Relaxed crystal structures

Al5C3N (P63mc), relaxed in HSE06:
{"group": "P6_3mc", "cell": {"a": 3.285, "c": 21.662}, "sites": [["Al", "2a", 0, 0, 0], ["Al", "2a", 0, 0, 0.1884], ["Al", "2b", "1/3", "2/3", 0.0847], ["Al", "2b", "1/3", "2/3", 0.3028], ["Al", "2b", "1/3", "2/3", 0.8946], ["C", "2a", 0, 0, 0.0986], ["C", "2a", 0, 0, 0.3454], ["C", "2b", "1/3", "2/3", 0.9816], ["N", "2b", "1/3", "2/3", 0.2179]]}

NaBC4N4 (Fd-3m), relaxed in HSE06:
{"group": "Fd-3m", "origin": 2, "cell": {"a": 11.825}, "sites": [["Na", "8a", 0.125, 0.125, 0.125], ["B", "8b", 0.375, 0.375, 0.375], ["C", "32e", 0.2976, 0.2976, 0.2976], ["N", "32e", 0.2416, 0.2416, 0.2416]]}

AlSiCN (Pmc21), relaxed in HSE06:
{"group": "Pmc2_1", "cell": {"a": 3.085, "b": 10.687, "c": 5.02}, "sites": [["Al", "2b", 0.5, 0.086, 0.5075], ["Al", "2a", 0, 0.1676, 0], ["Si", "2a", 0, 0.3345, 0.4908], ["Si", "2b", 0.5, 0.4189, -0.0159], ["N", "2b", 0.5, 0.0795, 0.8852], ["N", "2a", 0, 0.1726, 0.385], ["C", "2a", 0, 0.3395, 0.8608], ["C", "2b", 0.5, 0.4129, 0.3616]]}
